Relaxed structures from a DFT study of the Si vacancy at the Si core of the basal 30° Shockley partial in SiC (P63mc)

They can include metastable forms and reference structures, such as a clean host or a free molecule. Learned potentials proposed many of the starting structures, and made any amorphous part.

The defect in the perfect supercell (C448Si447, charge +1, net moment 0.9 μB), relaxed in r2SCAN:
895
Lattice="18.6574 -20.1532 -1.5388 18.6574 20.1532 1.5388 0 0 12.3107" pbc="T T T"
Si 17.756 -17.637 0.012
C 17.764 -15.731 0.004
Si 15.987 -15.112 0
Si 21.325 -15.113 0
C 15.99 -13.225 0
C 21.323 -13.226 0
Si 14.213 -12.594 0
Si 19.545 -12.596 -0.002
Si 24.877 -12.596 -0.001
C 14.214 -10.701 0
C 19.546 -10.701 0
C 24.877 -10.702 0
Si 10.661 -10.078 0
Si 15.992 -10.077 0
Si 21.323 -10.077 0
Si 26.654 -10.078 0
C 10.661 -8.189 0
C 15.992 -8.189 0
C 21.323 -8.189 0
C 26.653 -8.189 0
Si 7.109 -7.559 0
Si 12.438 -7.558 0
Si 17.769 -7.558 0
Si 23.1 -7.558 0
Si 28.43 -7.559 0.001
C 7.109 -5.665 0
C 12.439 -5.664 0
C 17.769 -5.663 0
C 23.099 -5.664 0
C 28.43 -5.664 0
Si 5.333 -5.042 0
Si 10.662 -5.04 0
Si 15.992 -5.039 0
Si 21.323 -5.04 0
Si 26.653 -5.04 0
Si 31.984 -5.04 0.001
C 5.334 -3.153 0
C 10.663 -3.151 0
C 15.993 -3.151 0
C 21.323 -3.151 0
C 26.653 -3.151 0.001
C 31.985 -3.151 0.001
Si 3.556 -2.525 0
Si 8.886 -2.52 0
Si 14.216 -2.52 0
Si 19.546 -2.52 0
Si 24.876 -2.52 0
Si 30.207 -2.52 0.001
C 35.347 -0.682 0.008
C 3.566 -0.628 -0.001
C 8.888 -0.626 0
C 14.216 -0.626 0
C 19.546 -0.626 0
C 24.876 -0.626 0
C 30.206 -0.625 0.001
Si 5.341 -0.001 0
Si 10.664 -0.001 0
Si 15.993 -0.002 0
Si 21.323 -0.002 0.001
Si 26.652 -0.001 0.001
Si 31.984 -0.001 0.002
C 18.653 -18.263 1.54
Si 20.433 -17.635 1.536
C 15.1 -15.737 1.54
C 20.433 -15.74 1.537
Si 18.657 -15.113 1.539
C 13.325 -13.226 1.539
C 18.657 -13.225 1.539
C 23.989 -13.227 1.539
Si 16.88 -12.594 1.538
Si 22.212 -12.595 1.538
C 11.549 -10.701 1.539
C 16.88 -10.701 1.539
C 22.212 -10.701 1.539
Si 13.326 -10.077 1.539
Si 18.658 -10.077 1.539
Si 23.989 -10.077 1.539
C 7.996 -8.19 1.539
C 13.327 -8.189 1.539
C 18.657 -8.189 1.538
C 23.988 -8.189 1.539
C 29.319 -8.19 1.539
Si 9.773 -7.558 1.539
Si 15.104 -7.558 1.539
Si 20.434 -7.558 1.539
Si 25.765 -7.558 1.539
C 9.774 -5.664 1.539
C 15.104 -5.663 1.539
C 20.434 -5.663 1.539
C 25.765 -5.664 1.539
C 31.095 -5.664 1.54
Si 7.997 -5.041 1.539
Si 13.327 -5.04 1.538
Si 18.657 -5.04 1.538
Si 23.988 -5.04 1.538
Si 29.318 -5.04 1.539
C 7.998 -3.152 1.539
C 13.328 -3.151 1.539
C 18.658 -3.151 1.539
C 23.988 -3.151 1.539
C 29.319 -3.151 1.54
Si 6.222 -2.521 1.539
Si 11.551 -2.52 1.539
Si 16.881 -2.52 1.538
Si 22.211 -2.52 1.538
Si 27.541 -2.52 1.539
Si 32.873 -2.521 1.541
C 6.225 -0.626 1.539
C 11.551 -0.626 1.539
C 16.881 -0.626 1.539
C 22.211 -0.626 1.539
C 27.541 -0.626 1.539
C 32.861 -0.625 1.548
Si 2.681 0.008 1.527
Si 8.001 -0.001 1.54
Si 13.328 -0.002 1.539
Si 18.658 -0.002 1.539
Si 23.988 -0.001 1.539
Si 29.317 -0.001 1.54
C 2.67 1.889 1.536
C 7.999 1.887 1.539
C 13.328 1.887 1.539
C 18.658 1.886 1.539
C 23.987 1.887 1.539
C 29.317 1.887 1.539
C 34.642 1.894 1.545
Si 4.448 2.521 1.538
Si 9.776 2.519 1.539
Si 15.105 2.518 1.539
Si 20.434 2.518 1.539
Si 25.764 2.518 1.539
Si 31.093 2.519 1.54
C 4.445 4.414 1.538
C 9.774 4.413 1.539
C 15.104 4.412 1.539
C 20.434 4.412 1.539
C 25.764 4.413 1.539
C 31.094 4.414 1.539
Si 7.998 5.038 1.538
Si 13.327 5.037 1.538
Si 18.657 5.036 1.538
Si 23.987 5.036 1.539
Si 29.317 5.038 1.539
C 7.997 6.926 1.539
C 13.327 6.925 1.539
C 18.657 6.924 1.539
C 23.988 6.925 1.539
C 29.318 6.926 1.539
Si 11.55 7.556 1.539
Si 16.88 7.555 1.539
Si 22.211 7.555 1.539
Si 27.541 7.557 1.539
C 16.881 9.45 1.539
C 22.211 9.45 1.539
C 11.55 9.451 1.539
C 27.541 9.451 1.539
Si 13.327 10.074 1.54
Si 18.658 10.072 1.54
Si 23.988 10.073 1.539
C 13.326 11.962 1.539
C 18.657 11.96 1.539
C 23.989 11.961 1.539
Si 15.103 12.592 1.54
Si 20.434 12.591 1.54
C 15.103 14.487 1.54
C 20.434 14.487 1.539
Si 18.657 15.11 1.538
C 18.658 17.016 1.54
Si 16.876 17.623 1.543
Si 34.645 0.014 1.563
C 0.981 -0.696 1.698
Si 17.765 -17.631 3.079
C 17.767 -15.738 3.077
Si 15.99 -15.113 3.077
Si 21.323 -15.116 3.076
C 15.991 -13.226 3.077
C 21.323 -13.227 3.077
Si 14.214 -12.595 3.077
Si 19.546 -12.594 3.077
Si 24.877 -12.596 3.077
C 14.215 -10.701 3.078
C 19.546 -10.701 3.077
C 24.877 -10.702 3.077
Si 10.661 -10.078 3.078
Si 15.992 -10.077 3.078
Si 21.323 -10.077 3.078
Si 26.654 -10.078 3.078
C 10.661 -8.189 3.078
C 15.992 -8.189 3.078
C 21.323 -8.189 3.077
C 26.653 -8.19 3.078
Si 7.108 -7.559 3.078
Si 12.438 -7.558 3.078
Si 17.769 -7.558 3.078
Si 23.1 -7.558 3.078
Si 28.43 -7.559 3.078
C 7.109 -5.665 3.078
C 12.439 -5.664 3.078
C 17.769 -5.663 3.077
C 23.099 -5.664 3.078
C 28.43 -5.664 3.078
Si 5.332 -5.041 3.077
Si 10.662 -5.04 3.077
Si 15.992 -5.039 3.077
Si 21.323 -5.039 3.077
Si 26.653 -5.04 3.078
Si 31.983 -5.041 3.079
C 5.332 -3.153 3.078
C 10.662 -3.151 3.078
C 15.993 -3.151 3.078
C 21.323 -3.151 3.078
C 26.653 -3.151 3.078
C 31.983 -3.153 3.08
Si 3.554 -2.523 3.075
Si 8.886 -2.52 3.078
Si 14.216 -2.52 3.077
Si 19.546 -2.52 3.077
Si 24.876 -2.52 3.077
Si 30.206 -2.521 3.079
C 3.564 -0.626 3.079
C 8.887 -0.626 3.078
C 14.216 -0.626 3.078
C 19.546 -0.626 3.078
C 24.876 -0.626 3.078
C 30.202 -0.626 3.08
C 35.531 -0.628 3.087
Si 5.339 0 3.078
Si 10.664 -0.001 3.078
Si 15.993 -0.002 3.078
Si 21.323 -0.002 3.078
Si 26.652 -0.001 3.078
Si 31.977 0.001 3.086
Si 37.296 0.009 3.082
C 5.334 1.888 3.077
C 10.663 1.887 3.078
C 15.993 1.887 3.078
C 21.322 1.887 3.078
C 26.652 1.887 3.078
C 31.98 1.889 3.08
Si 7.111 2.519 3.078
Si 12.44 2.518 3.078
Si 17.77 2.518 3.078
Si 23.099 2.518 3.078
Si 28.428 2.519 3.078
Si 33.754 2.524 3.083
C 7.109 4.413 3.077
C 12.439 4.413 3.078
C 17.769 4.412 3.078
C 23.099 4.412 3.078
C 28.429 4.413 3.078
Si 5.332 5.038 3.077
Si 10.662 5.037 3.077
Si 15.992 5.036 3.077
Si 21.322 5.036 3.077
Si 26.652 5.037 3.077
Si 31.981 5.039 3.078
C 10.662 6.925 3.078
C 15.992 6.924 3.078
C 21.323 6.924 3.078
C 26.653 6.925 3.078
Si 8.885 7.557 3.077
Si 14.215 7.556 3.078
Si 19.546 7.555 3.078
Si 24.876 7.556 3.078
Si 30.206 7.558 3.078
C 19.546 9.449 3.078
C 8.885 9.451 3.078
C 14.215 9.45 3.078
C 24.877 9.45 3.078
Si 10.662 10.075 3.078
Si 15.992 10.073 3.079
Si 21.323 10.073 3.078
Si 26.653 10.075 3.078
C 15.992 11.962 3.078
C 21.323 11.962 3.078
Si 12.438 12.594 3.079
Si 17.769 12.591 3.078
Si 23.101 12.591 3.078
C 17.769 14.487 3.078
C 23.103 14.484 3.078
Si 15.99 15.107 3.081
Si 21.326 15.105 3.077
C 15.99 16.991 3.085
C 21.33 16.988 3.076
Si 19.55 17.617 3.085
C 18.655 -18.264 4.614
Si 20.434 -17.634 4.615
C 15.101 -15.738 4.616
C 20.434 -15.74 4.615
Si 18.657 -15.113 4.614
C 13.325 -13.226 4.616
C 18.658 -13.226 4.615
C 23.989 -13.228 4.616
Si 16.88 -12.594 4.616
Si 22.212 -12.596 4.615
C 11.549 -10.701 4.617
C 16.881 -10.7 4.616
C 22.212 -10.702 4.616
Si 13.326 -10.077 4.617
Si 18.658 -10.076 4.616
Si 23.989 -10.077 4.617
C 7.996 -8.19 4.617
C 13.327 -8.189 4.616
C 18.657 -8.188 4.616
C 23.988 -8.189 4.616
C 29.318 -8.19 4.617
Si 9.773 -7.558 4.617
Si 15.104 -7.558 4.617
Si 20.434 -7.558 4.616
Si 25.765 -7.558 4.617
C 9.773 -5.664 4.617
C 15.104 -5.663 4.616
C 20.434 -5.663 4.616
C 25.765 -5.664 4.617
C 31.095 -5.665 4.618
Si 7.996 -5.04 4.616
Si 13.327 -5.04 4.616
Si 18.657 -5.039 4.616
Si 23.988 -5.04 4.616
Si 29.318 -5.04 4.617
C 7.997 -3.152 4.617
C 13.328 -3.151 4.617
C 18.658 -3.151 4.617
C 23.988 -3.151 4.617
C 29.318 -3.152 4.618
Si 6.22 -2.521 4.616
Si 11.551 -2.52 4.616
Si 16.881 -2.52 4.616
Si 22.211 -2.52 4.616
Si 27.54 -2.52 4.617
Si 32.87 -2.521 4.618
C 0.885 -0.627 4.623
C 6.223 -0.626 4.618
C 11.552 -0.626 4.617
C 16.881 -0.626 4.617
C 22.211 -0.626 4.617
C 27.54 -0.626 4.617
C 32.868 -0.626 4.62
Si 2.665 -0.002 4.614
Si 8 -0.001 4.617
Si 13.329 -0.002 4.617
Si 18.658 -0.002 4.617
Si 23.987 -0.001 4.617
Si 29.315 -0.001 4.619
Si 34.643 0 4.623
C 2.664 1.886 4.614
C 7.998 1.887 4.616
C 13.328 1.887 4.616
C 18.658 1.886 4.617
C 23.987 1.887 4.617
C 29.316 1.888 4.617
C 34.646 1.889 4.618
Si 4.443 2.518 4.615
Si 9.775 2.519 4.617
Si 15.105 2.518 4.617
Si 20.434 2.518 4.617
Si 25.764 2.518 4.617
Si 31.091 2.521 4.618
C 4.442 4.413 4.615
C 9.774 4.413 4.616
C 15.104 4.412 4.617
C 20.434 4.412 4.617
C 25.764 4.413 4.617
C 31.093 4.414 4.617
Si 7.997 5.037 4.616
Si 13.327 5.037 4.616
Si 18.657 5.036 4.616
Si 23.987 5.037 4.616
Si 29.316 5.038 4.617
C 7.997 6.926 4.616
C 13.327 6.925 4.617
C 18.657 6.924 4.617
C 23.988 6.925 4.617
C 29.317 6.926 4.617
Si 11.55 7.556 4.616
Si 16.88 7.555 4.617
Si 22.211 7.555 4.616
Si 27.541 7.557 4.616
C 16.881 9.45 4.617
C 22.211 9.45 4.617
C 11.55 9.45 4.617
C 27.541 9.451 4.617
Si 13.327 10.074 4.617
Si 18.658 10.073 4.617
Si 23.988 10.074 4.617
C 13.326 11.962 4.617
C 18.657 11.962 4.617
C 23.989 11.962 4.617
Si 15.103 12.591 4.619
Si 20.435 12.592 4.618
C 15.102 14.485 4.619
C 20.434 14.486 4.617
Si 18.655 15.105 4.62
C 18.652 16.988 4.622
Si 16.879 17.628 4.618
Si 17.765 -17.628 6.149
C 17.767 -15.736 6.152
Si 15.989 -15.112 6.153
Si 21.323 -15.115 6.153
C 15.991 -13.225 6.155
C 21.323 -13.227 6.154
Si 14.214 -12.594 6.155
Si 19.546 -12.594 6.153
Si 24.877 -12.596 6.154
C 14.215 -10.701 6.155
C 19.546 -10.7 6.155
C 24.877 -10.702 6.155
Si 10.661 -10.078 6.156
Si 15.992 -10.076 6.155
Si 21.323 -10.077 6.155
Si 26.654 -10.078 6.156
C 10.661 -8.189 6.155
C 15.992 -8.188 6.155
C 21.323 -8.189 6.155
C 26.653 -8.19 6.155
Si 7.108 -7.559 6.156
Si 12.438 -7.558 6.156
Si 17.769 -7.558 6.155
Si 23.1 -7.558 6.155
Si 28.43 -7.559 6.156
C 7.108 -5.664 6.155
C 12.438 -5.663 6.155
C 17.769 -5.663 6.155
C 23.1 -5.664 6.155
C 28.43 -5.664 6.156
Si 5.331 -5.04 6.155
Si 10.662 -5.04 6.155
Si 15.992 -5.039 6.155
Si 21.323 -5.04 6.155
Si 26.653 -5.04 6.155
Si 31.983 -5.041 6.156
C 5.331 -3.151 6.155
C 10.662 -3.151 6.155
C 15.993 -3.151 6.155
C 21.323 -3.151 6.155
C 26.653 -3.152 6.156
C 31.983 -3.152 6.157
Si 3.553 -2.52 6.155
Si 8.886 -2.52 6.155
Si 14.216 -2.52 6.155
Si 19.546 -2.52 6.155
Si 24.876 -2.52 6.155
Si 30.205 -2.52 6.156
C 3.554 -0.625 6.155
C 8.887 -0.626 6.155
C 14.216 -0.626 6.155
C 19.546 -0.626 6.155
C 24.875 -0.626 6.156
C 30.204 -0.625 6.157
C 35.534 -0.625 6.158
Si 5.332 -0.001 6.155
Si 10.664 -0.001 6.156
Si 15.993 -0.002 6.156
Si 21.323 -0.002 6.156
Si 26.651 -0.001 6.157
Si 31.98 0 6.157
Si 37.308 0.002 6.156
C 5.331 1.887 6.154
C 10.663 1.887 6.155
C 15.993 1.887 6.155
C 21.323 1.887 6.155
C 26.651 1.887 6.156
C 31.98 1.888 6.156
Si 7.109 2.519 6.155
Si 12.44 2.518 6.155
Si 17.77 2.518 6.156
Si 23.099 2.518 6.156
Si 28.427 2.519 6.156
Si 33.756 2.521 6.155
C 7.108 4.413 6.155
C 12.439 4.413 6.155
C 17.769 4.412 6.155
C 23.099 4.412 6.155
C 28.428 4.413 6.155
Si 5.331 5.037 6.154
Si 10.662 5.037 6.155
Si 15.992 5.036 6.155
Si 21.322 5.036 6.155
Si 26.651 5.037 6.155
Si 31.981 5.039 6.155
C 10.662 6.925 6.155
C 15.992 6.924 6.156
C 21.323 6.924 6.155
C 26.652 6.925 6.155
Si 8.885 7.557 6.155
Si 14.215 7.556 6.155
Si 19.546 7.555 6.155
Si 24.876 7.556 6.155
Si 30.206 7.558 6.155
C 14.215 9.45 6.156
C 19.546 9.45 6.156
C 8.885 9.451 6.155
C 24.876 9.45 6.156
Si 10.662 10.075 6.156
Si 15.992 10.073 6.156
Si 21.323 10.073 6.156
Si 26.653 10.075 6.156
C 15.992 11.961 6.157
C 21.323 11.962 6.156
Si 12.438 12.594 6.156
Si 17.768 12.591 6.157
Si 23.1 12.594 6.156
C 17.767 14.484 6.158
C 23.1 14.489 6.155
Si 15.991 15.111 6.157
Si 21.322 15.112 6.155
C 15.99 17 6.158
C 21.322 17.002 6.155
Si 19.543 17.63 6.154
Si 18.641 -20.136 7.691
C 18.654 -18.258 7.686
Si 20.434 -17.632 7.693
C 15.099 -15.736 7.691
C 20.434 -15.738 7.693
Si 18.656 -15.11 7.688
C 13.325 -13.226 7.694
C 18.658 -13.223 7.692
C 23.989 -13.227 7.693
Si 16.88 -12.594 7.693
Si 22.212 -12.595 7.692
C 11.549 -10.701 7.694
C 16.88 -10.7 7.694
C 22.212 -10.701 7.693
Si 13.326 -10.077 7.694
Si 18.658 -10.077 7.694
Si 23.989 -10.077 7.694
C 7.996 -8.19 7.694
C 13.327 -8.189 7.694
C 18.657 -8.189 7.694
C 23.988 -8.189 7.694
C 29.318 -8.19 7.695
Si 9.773 -7.558 7.695
Si 15.104 -7.558 7.694
Si 20.434 -7.558 7.694
Si 25.765 -7.558 7.695
C 9.773 -5.664 7.694
C 15.104 -5.663 7.694
C 20.434 -5.663 7.694
C 25.765 -5.664 7.694
C 31.095 -5.665 7.695
Si 7.996 -5.04 7.694
Si 13.327 -5.04 7.694
Si 18.657 -5.04 7.694
Si 23.988 -5.04 7.694
Si 29.318 -5.04 7.694
C 7.997 -3.152 7.694
C 13.328 -3.151 7.694
C 18.658 -3.151 7.694
C 23.988 -3.151 7.694
C 29.318 -3.152 7.695
Si 6.22 -2.521 7.693
Si 11.551 -2.52 7.694
Si 16.881 -2.52 7.694
Si 22.211 -2.52 7.694
Si 27.541 -2.52 7.694
Si 32.871 -2.521 7.695
C 0.887 -0.625 7.69
C 6.223 -0.626 7.692
C 11.552 -0.626 7.694
C 16.881 -0.626 7.694
C 22.211 -0.626 7.694
C 27.54 -0.626 7.695
C 32.869 -0.625 7.694
Si 2.667 -0.001 7.696
Si 8.001 -0.001 7.694
Si 13.329 -0.002 7.695
Si 18.658 -0.002 7.695
Si 23.987 -0.001 7.695
Si 29.315 -0.001 7.695
Si 34.644 0.001 7.693
C 2.665 1.887 7.694
C 7.998 1.887 7.693
C 13.328 1.887 7.694
C 18.658 1.886 7.694
C 23.987 1.887 7.694
C 29.316 1.888 7.694
C 34.646 1.89 7.693
Si 4.444 2.519 7.694
Si 9.775 2.519 7.694
Si 15.105 2.518 7.695
Si 20.434 2.518 7.695
Si 25.764 2.518 7.695
Si 31.091 2.521 7.694
C 4.443 4.413 7.693
C 9.774 4.413 7.694
C 15.104 4.412 7.694
C 20.434 4.412 7.694
C 25.764 4.413 7.694
C 31.093 4.414 7.694
Si 7.997 5.038 7.693
Si 13.327 5.037 7.694
Si 18.657 5.036 7.694
Si 23.987 5.036 7.694
Si 29.316 5.038 7.694
C 7.997 6.926 7.694
C 13.327 6.925 7.694
C 18.657 6.924 7.694
C 23.988 6.925 7.694
C 29.317 6.926 7.694
Si 11.55 7.556 7.694
Si 16.881 7.555 7.694
Si 22.211 7.556 7.694
Si 27.541 7.557 7.694
C 16.881 9.449 7.695
C 22.211 9.45 7.695
C 11.55 9.451 7.694
C 27.541 9.451 7.694
Si 13.327 10.074 7.695
Si 18.658 10.073 7.695
Si 23.988 10.074 7.695
C 13.326 11.963 7.695
C 18.658 11.961 7.695
C 23.988 11.963 7.694
Si 15.103 12.593 7.695
Si 20.434 12.593 7.695
C 15.102 14.488 7.696
C 20.434 14.488 7.694
Si 18.656 15.111 7.695
C 18.656 17 7.696
Si 16.879 17.631 7.696
Si 17.756 -17.628 9.212
C 17.762 -15.725 9.222
Si 15.987 -15.11 9.229
Si 21.326 -15.112 9.229
C 15.99 -13.223 9.232
C 21.324 -13.225 9.231
Si 14.213 -12.594 9.232
Si 19.545 -12.595 9.232
Si 24.877 -12.596 9.232
C 14.214 -10.7 9.233
C 19.546 -10.701 9.233
C 24.877 -10.701 9.233
Si 10.661 -10.078 9.233
Si 15.992 -10.077 9.233
Si 21.323 -10.077 9.233
Si 26.654 -10.078 9.233
C 10.661 -8.189 9.233
C 15.992 -8.189 9.233
C 21.323 -8.189 9.233
C 26.653 -8.189 9.233
Si 7.108 -7.559 9.233
Si 12.438 -7.558 9.233
Si 17.769 -7.558 9.233
Si 23.1 -7.558 9.233
Si 28.43 -7.559 9.234
C 7.109 -5.665 9.233
C 12.439 -5.663 9.233
C 17.769 -5.663 9.233
C 23.1 -5.664 9.233
C 28.43 -5.664 9.234
Si 5.332 -5.041 9.233
Si 10.662 -5.04 9.232
Si 15.992 -5.039 9.233
Si 21.323 -5.04 9.232
Si 26.653 -5.04 9.233
Si 31.983 -5.041 9.233
C 5.333 -3.153 9.233
C 10.662 -3.151 9.233
C 15.993 -3.151 9.233
C 21.323 -3.151 9.233
C 26.653 -3.151 9.234
C 31.983 -3.152 9.234
Si 3.555 -2.522 9.234
Si 8.886 -2.52 9.232
Si 14.216 -2.52 9.233
Si 19.546 -2.52 9.233
Si 24.876 -2.52 9.233
Si 30.206 -2.521 9.234
C 3.567 -0.626 9.228
C 8.887 -0.626 9.232
C 14.216 -0.626 9.233
C 19.546 -0.626 9.233
C 24.876 -0.626 9.233
C 30.204 -0.626 9.233
C 35.534 -0.625 9.23
Si 5.342 0.001 9.232
Si 10.664 -0.001 9.233
Si 15.993 -0.002 9.233
Si 21.323 -0.002 9.234
Si 26.652 -0.001 9.234
Si 31.979 0.001 9.229
C 5.335 1.888 9.231
C 10.663 1.887 9.233
C 15.993 1.887 9.233
C 21.322 1.887 9.233
C 26.652 1.887 9.233
C 31.98 1.889 9.231
Si 7.112 2.52 9.232
Si 12.44 2.518 9.233
Si 17.77 2.518 9.233
Si 23.099 2.518 9.234
Si 28.428 2.519 9.234
Si 33.754 2.524 9.228
C 7.11 4.414 9.232
C 12.439 4.413 9.233
C 17.769 4.412 9.233
C 23.099 4.412 9.233
C 28.429 4.413 9.233
Si 5.333 5.039 9.231
Si 10.662 5.037 9.232
Si 15.992 5.036 9.233
Si 21.322 5.036 9.233
Si 26.652 5.037 9.233
Si 31.98 5.04 9.232
C 10.662 6.925 9.233
C 15.992 6.924 9.233
C 21.323 6.924 9.233
C 26.653 6.925 9.233
Si 8.885 7.557 9.232
Si 14.215 7.556 9.233
Si 19.546 7.555 9.233
Si 24.876 7.556 9.233
Si 30.205 7.558 9.233
C 14.215 9.45 9.233
C 19.546 9.45 9.234
C 8.885 9.451 9.233
C 24.876 9.45 9.233
Si 10.662 10.075 9.233
Si 15.992 10.073 9.234
Si 21.323 10.074 9.234
Si 26.653 10.075 9.233
C 15.992 11.961 9.233
C 21.323 11.962 9.233
Si 12.438 12.594 9.234
Si 17.769 12.591 9.233
Si 23.1 12.594 9.233
C 17.767 14.485 9.233
C 23.1 14.489 9.233
Si 15.991 15.112 9.233
Si 21.322 15.113 9.233
C 15.991 17.001 9.235
C 21.322 17.002 9.234
Si 19.544 17.631 9.235
C 0.99 -0.682 10.612
C 18.652 -18.069 10.762
Si 20.452 -17.637 10.768
C 15.102 -15.738 10.771
C 20.441 -15.731 10.77
Si 18.656 -15.12 10.769
C 13.325 -13.226 10.772
C 18.657 -13.228 10.771
C 23.989 -13.227 10.771
Si 16.88 -12.595 10.771
Si 22.212 -12.595 10.771
C 11.549 -10.701 10.772
C 16.88 -10.701 10.772
C 22.212 -10.701 10.771
Si 13.326 -10.077 10.772
Si 18.658 -10.077 10.772
Si 23.988 -10.077 10.772
C 7.996 -8.19 10.772
C 13.327 -8.189 10.772
C 18.657 -8.189 10.772
C 23.988 -8.189 10.772
C 29.319 -8.19 10.772
Si 9.773 -7.558 10.772
Si 15.104 -7.558 10.772
Si 20.434 -7.558 10.772
Si 25.765 -7.558 10.772
C 9.774 -5.664 10.772
C 15.104 -5.663 10.772
C 20.434 -5.664 10.772
C 25.765 -5.664 10.772
C 31.096 -5.664 10.773
Si 7.997 -5.04 10.771
Si 13.327 -5.04 10.771
Si 18.657 -5.04 10.771
Si 23.988 -5.04 10.771
Si 29.318 -5.04 10.772
C 7.998 -3.152 10.772
C 13.328 -3.151 10.772
C 18.658 -3.151 10.772
C 23.988 -3.151 10.772
C 29.319 -3.151 10.773
Si 6.222 -2.521 10.771
Si 11.551 -2.52 10.771
Si 16.881 -2.52 10.772
Si 22.211 -2.52 10.772
Si 27.541 -2.52 10.772
Si 32.874 -2.521 10.772
C 6.225 -0.626 10.771
C 11.551 -0.626 10.772
C 16.881 -0.626 10.772
C 22.211 -0.626 10.772
C 27.541 -0.626 10.773
C 32.865 -0.624 10.768
Si 2.689 0.013 10.781
Si 8.001 -0.001 10.772
Si 13.328 -0.002 10.772
Si 18.658 -0.002 10.772
Si 23.988 -0.002 10.773
Si 29.317 -0.001 10.773
Si 34.651 0.017 10.757
C 2.675 1.893 10.768
C 7.999 1.887 10.771
C 13.328 1.887 10.772
C 18.658 1.886 10.772
C 23.987 1.887 10.772
C 29.317 1.887 10.772
C 34.643 1.896 10.765
Si 4.451 2.523 10.77
Si 9.776 2.519 10.772
Si 15.105 2.518 10.772
Si 20.434 2.518 10.772
Si 25.764 2.518 10.773
Si 31.093 2.519 10.772
C 4.446 4.416 10.77
C 9.774 4.413 10.772
C 15.104 4.412 10.772
C 20.434 4.412 10.772
C 25.764 4.413 10.772
C 31.094 4.414 10.772
Si 7.998 5.038 10.771
Si 13.327 5.037 10.771
Si 18.657 5.036 10.771
Si 23.987 5.036 10.772
Si 29.317 5.038 10.772
C 7.997 6.926 10.771
C 13.327 6.925 10.772
C 18.657 6.924 10.772
C 23.988 6.925 10.772
C 29.318 6.926 10.772
Si 11.55 7.556 10.772
Si 16.88 7.555 10.772
Si 22.211 7.556 10.772
Si 27.541 7.557 10.772
C 16.881 9.45 10.772
C 22.211 9.45 10.772
C 11.55 9.451 10.772
C 27.541 9.451 10.772
Si 13.327 10.074 10.773
Si 18.658 10.073 10.773
Si 23.988 10.074 10.772
C 13.326 11.962 10.772
C 18.657 11.962 10.772
C 23.988 11.962 10.772
Si 15.103 12.592 10.772
Si 20.435 12.592 10.772
C 15.102 14.486 10.771
C 20.434 14.486 10.772
Si 18.656 15.107 10.77
C 18.654 16.993 10.771
Si 16.88 17.63 10.774
C 5.335 1.888 12.31
C 10.663 1.887 12.311
C 15.992 1.887 12.311
C 21.323 1.887 12.311
C 26.652 1.887 12.311
C 31.983 1.888 12.311
Si 7.112 2.52 12.311
Si 12.44 2.518 12.311
Si 17.769 2.518 12.311
Si 23.099 2.518 12.311
Si 28.429 2.519 12.311
Si 33.759 2.521 12.311
C 7.109 4.414 12.31
C 12.439 4.413 12.311
C 17.769 4.412 12.311
C 23.099 4.412 12.311
C 28.429 4.413 12.311
Si 5.333 5.039 12.31
Si 10.662 5.037 12.31
Si 15.992 5.036 12.31
Si 21.322 5.036 12.31
Si 26.652 5.037 12.31
Si 31.982 5.039 12.31
C 10.662 6.925 12.311
C 15.992 6.924 12.311
C 21.323 6.924 12.311
C 26.653 6.925 12.311
Si 8.885 7.557 12.31
Si 14.215 7.556 12.311
Si 19.546 7.555 12.31
Si 24.876 7.556 12.31
Si 30.206 7.557 12.31
C 19.546 9.449 12.311
C 8.885 9.451 12.311
C 14.215 9.45 12.311
C 24.877 9.45 12.311
Si 10.662 10.075 12.311
Si 15.992 10.073 12.311
Si 21.323 10.073 12.311
Si 26.653 10.075 12.311
C 15.992 11.962 12.311
C 21.323 11.962 12.311
Si 12.438 12.594 12.312
Si 17.769 12.592 12.312
Si 23.101 12.592 12.311
C 17.769 14.487 12.312
C 23.102 14.485 12.311
Si 15.991 15.108 12.309
Si 21.326 15.107 12.31
C 15.992 16.993 12.309
C 21.33 16.991 12.313
Si 19.551 17.623 12.309
